Relaxed crystal structures

CuTe (Pmmn), relaxed in rev-vdW-DF2:
{"group": "Pmmn", "origin": 2, "cell": {"a": 3.225, "b": 4, "c": 7.036}, "sites": [["Cu", "2a", 0.25, 0.25, 0.0393], ["Te", "2b", 0.25, 0.75, 0.2767]]}

Ta3Te2 (I4/mmm), relaxed in rev-vdW-DF2:
{"group": "I4/mmm", "cell": {"a": 3.481, "c": 18.444}, "sites": [["Ta", "2a", 0, 0, 0], ["Ta", "4e", 0, 0, 0.4198], ["Te", "4e", 0, 0, 0.1641]]}

Ta3Se2 (I4/mmm), relaxed in rev-vdW-DF2:
{"group": "I4/mmm", "cell": {"a": 3.384, "c": 16.952}, "sites": [["Ta", "2a", 0, 0, 0], ["Ta", "4e", 0, 0, 0.4087], ["Se", "4e", 0, 0, 0.1664]]}

Bi3Te4 (R-3m), relaxed in rev-vdW-DF2:
{"group": "R-3m", "cell": {"a": 4.62, "c": 39.211}, "sites": [["Bi", "3a", 0, 0, 0], ["Bi", "6c", 0, 0, 0.4288], ["Te", "6c", 0, 0, 0.1356], ["Te", "6c", 0, 0, 0.2888]]}
